Relaxed structures: In0.4375Ga0.5625Sb/Al0.875Ga0.125Sb on In0.25Al0.75Sb(001)

Each layer is strained to the substrate's lattice, and an alloy is one quasirandom cell.

Bulk Al0.875Ga0.125Sb, strained in its (001) plane (Al0.875Ga0.125Sb), relaxed in r2SCAN+rVV10:
{"group": "C2", "cell": {"a": 12.51, "b": 12.51, "c": 12.129, "beta": 90.0}, "sites": [["Al", "4c", 0.1248, 0.6251, 0.8747], ["Al", "4c", 0.1249, 0.3752, 0.6246], ["Al", "4c", 0.1249, 0.8748, 0.1253], ["Al", "4c", 0.1251, 0.3752, 0.1253], ["Al", "4c", 0.1251, 0.8748, 0.6249], ["Al", "4c", 0.1252, 0.1251, 0.3753], ["Al", "4c", 0.1252, 0.1249, 0.8747], ["Ga", "4c", 0.1248, 0.6249, 0.3754], ["Sb", "2a", 0, 0.2502, 0], ["Sb", "2a", 0, 0.75, 0], ["Sb", "2b", 0, 0.25, 0.5], ["Sb", "2b", 0, 0.7492, 0.5], ["Sb", "4c", 0.0001, 0.9999, 0.2503], ["Sb", "4c", 0.0004, 0.5004, 0.2505], ["Sb", "4c", 0.2495, 0.7497, 0.2508], ["Sb", "4c", 0.2496, 0.5004, 0.4996], ["Sb", "4c", 0.2499, 0.4999, 0.9997], ["Sb", "4c", 0.25, 0.25, 0.25]]}

A superlattice of the two layers (21 Al, 17 Ga, 10 In and 48 Sb atoms), relaxed in r2SCAN:
96
Lattice="8.8459 0 0 0 8.8459 0 0 0 37.1742" pbc="T T T"
Ga 4.442 4.439 0.81
In 8.824 4.438 0.841
In 8.825 8.83 0.842
Ga 4.443 8.827 0.856
Sb 6.523 4.42 2.448
Sb 2.318 4.5 2.376
Sb 2.297 8.761 2.413
Sb 6.547 0.003 2.486
In 2.253 2.224 4.006
Ga 6.571 2.23 3.978
Ga 2.264 6.613 3.961
Ga 6.586 6.617 3.962
Sb -0.001 6.553 5.4
Sb 8.729 2.301 5.516
Sb 4.428 6.631 5.527
Sb 4.524 2.209 5.646
Ga 4.452 4.457 7.071
Ga 8.802 4.464 7.054
Ga 4.46 8.807 7.074
In 8.806 8.813 7.077
Sb 2.215 4.427 8.51
Sb 2.316 0.002 8.599
Sb 6.614 4.523 8.623
Sb 6.524 8.744 8.714
In 2.283 2.241 10.268
In 6.575 2.235 10.272
In 2.267 6.611 10.265
Ga 6.566 6.608 10.265
Sb 8.737 6.632 11.75
Sb 0.006 2.211 11.871
Sb 4.522 6.611 11.965
Sb 4.43 2.228 12.083
Ga 4.462 4.457 13.547
In 8.808 4.464 13.503
Ga 4.463 8.806 13.52
In 8.808 8.802 13.501
Sb 2.301 8.728 15.049
Sb 2.292 4.534 15.057
Sb 6.554 4.426 15.178
Sb 6.547 8.84 15.172
In 2.239 2.209 16.619
Ga 6.592 2.213 16.671
Ga 2.25 6.63 16.663
Ga 6.602 6.631 16.679
Sb 0.006 6.64 18.142
Sb 8.762 2.207 18.204
Sb 4.423 6.629 18.22
Sb 4.494 2.219 18.282
Ga 4.439 4.44 19.743
Al 8.835 4.438 19.689
Al 4.437 8.833 19.749
Al 8.833 8.833 19.694
Sb 2.199 0.002 21.224
Sb 2.208 4.423 21.218
Sb 6.643 4.442 21.247
Sb 6.649 8.828 21.254
Al 2.209 2.214 22.748
Al 6.64 2.214 22.748
Al 2.209 6.633 22.745
Al 6.64 6.633 22.78
Sb 0 2.214 24.276
Sb 4.426 2.212 24.268
Sb 0.01 6.634 24.282
Sb 4.416 6.636 24.274
Al 0.003 0 25.798
Al 4.424 0 25.795
Al 0.003 4.425 25.796
Al 4.423 4.425 25.794
Sb 2.213 0.002 27.315
Sb 2.211 4.422 27.31
Sb 6.638 4.431 27.312
Sb 6.636 8.839 27.317
Al 2.209 2.216 28.829
Al 6.64 2.216 28.831
Al 2.209 6.631 28.828
Ga 6.638 6.631 28.832
Sb 4.423 2.22 30.332
Sb 4.43 6.628 30.333
Sb 0.004 2.214 30.356
Sb 8.841 6.633 30.355
Al 4.426 0.004 31.838
Ga 4.427 4.422 31.838
Al 0.001 0.002 31.876
Al 0.002 4.422 31.882
Sb 2.236 0 33.378
Sb 6.614 0.011 33.37
Sb 2.247 4.423 33.379
Sb 6.605 4.414 33.372
Al 2.257 2.21 34.905
Al 6.593 2.21 34.907
Al 2.257 6.637 34.898
Al 6.596 6.637 34.866
Sb 0.002 2.212 36.329
Sb 8.833 6.632 36.296
Sb 4.425 2.2 36.504
Sb 4.446 6.645 36.468
